Relaxed structures: Rh(001) on MgF2(110) (rutile structure)

The metal film is strained to fit the substrate, and the learned potential PET-MAD placed it. DFT then relaxed the substrate's upper half and the film's two nearest planes, with the rest of the film rigid.

The substrate's slab alone (48 F and 24 Mg atoms), relaxed in r2SCAN+rVV10:
72
Lattice="0 -6.0764 0 13.0228 -3.0382 0 0 0 27.786" pbc="T T F"
F 3.257 -6.081 5.5
F 9.768 -6.081 5.5
F 3.257 -3.042 5.5
F 9.768 -3.042 5.5
Mg 9.77 -7.599 6.635
Mg 3.258 -4.561 6.635
Mg 9.77 -4.561 6.635
Mg 3.258 -1.523 6.635
F 7.742 -7.598 6.673
F 11.799 -7.599 6.669
F 1.23 -4.56 6.673
F 5.287 -4.56 6.669
F 7.742 -4.56 6.673
F 11.799 -4.56 6.669
F 1.23 -1.522 6.673
F 5.287 -1.522 6.669
Mg 6.514 -6.079 6.85
Mg 0.003 -3.041 6.85
Mg 6.514 -3.041 6.85
Mg 0.003 -0.003 6.85
F 3.258 -6.079 8.052
F 9.77 -6.079 8.052
F 3.258 -3.04 8.052
F 9.77 -3.04 8.052
F 6.512 -6.077 8.767
F 0.001 -3.039 8.767
F 6.512 -3.039 8.767
F 0.001 0 8.767
F 8.483 -7.596 10.04
F 11.052 -7.596 10.04
Mg 3.256 -6.076 10.04
Mg 9.767 -6.076 10.04
Mg 0 -4.557 10.04
F 1.971 -4.557 10.04
F 4.54 -4.557 10.04
Mg 6.511 -4.557 10.04
F 8.483 -4.557 10.04
F 11.052 -4.557 10.04
Mg 3.256 -3.038 10.04
Mg 9.767 -3.038 10.04
Mg 0 -1.519 10.04
F 1.971 -1.519 10.04
F 4.54 -1.519 10.04
Mg 6.511 -1.519 10.04
F 6.512 -6.077 11.314
F 0 -3.039 11.314
F 6.512 -3.039 11.314
F 0 -0.001 11.314
F 3.258 -6.079 12.028
F 9.77 -6.079 12.028
F 3.258 -3.04 12.028
F 9.77 -3.04 12.028
Mg 6.515 -6.079 13.231
Mg 0.004 -3.041 13.231
Mg 6.515 -3.041 13.231
Mg 0.004 -0.003 13.231
F 7.743 -7.599 13.408
Mg 9.771 -7.6 13.445
F 11.8 -7.598 13.411
F 1.231 -4.56 13.408
Mg 3.26 -4.562 13.445
F 5.288 -4.56 13.411
F 7.743 -4.56 13.408
Mg 9.771 -4.561 13.445
F 11.8 -4.56 13.411
F 1.231 -1.522 13.408
Mg 3.26 -1.523 13.445
F 5.288 -1.522 13.411
F 3.258 -6.081 14.579
F 9.77 -6.081 14.579
F 3.258 -3.043 14.579
F 9.77 -3.043 14.579

The strained film alone (44 Rh atoms), relaxed in r2SCAN+rVV10:
44
Lattice="0 -6.0764 0 13.0228 -3.0382 0 0 0 27.786" pbc="T T F"
Rh 11.171 -8.419 16.935
Rh 7.619 -7.038 16.935
Rh 9.987 -5.934 16.935
Rh 4.068 -5.657 16.935
Rh 12.355 -4.829 16.935
Rh 6.435 -4.553 16.935
Rh 0.516 -4.276 16.935
Rh 8.803 -3.448 16.935
Rh 2.884 -3.172 16.935
Rh 5.251 -2.067 16.935
Rh 1.7 -0.686 16.935
Rh 9.391 -7.729 18.764
Rh 11.759 -6.625 18.764
Rh 5.84 -6.348 18.764
Rh 8.207 -5.244 18.764
Rh 2.288 -4.967 18.764
Rh 10.575 -4.139 18.764
Rh 4.656 -3.863 18.764
Rh 12.943 -3.034 18.764
Rh 7.024 -2.758 18.764
Rh 1.104 -2.482 18.764
Rh 3.472 -1.377 18.764
Rh 11.167 -8.42 20.653
Rh 7.615 -7.039 20.653
Rh 9.983 -5.934 20.653
Rh 4.063 -5.658 20.653
Rh 12.351 -4.829 20.653
Rh 6.431 -4.553 20.653
Rh 0.512 -4.277 20.653
Rh 8.799 -3.448 20.653
Rh 2.88 -3.172 20.653
Rh 5.247 -2.067 20.653
Rh 1.696 -0.686 20.653
Rh 9.391 -7.729 22.547
Rh 11.759 -6.625 22.547
Rh 5.839 -6.348 22.547
Rh 8.207 -5.244 22.547
Rh 2.288 -4.967 22.547
Rh 10.575 -4.139 22.547
Rh 4.655 -3.863 22.547
Rh 12.943 -3.034 22.547
Rh 7.023 -2.758 22.547
Rh 1.104 -2.482 22.547
Rh 3.471 -1.377 22.547
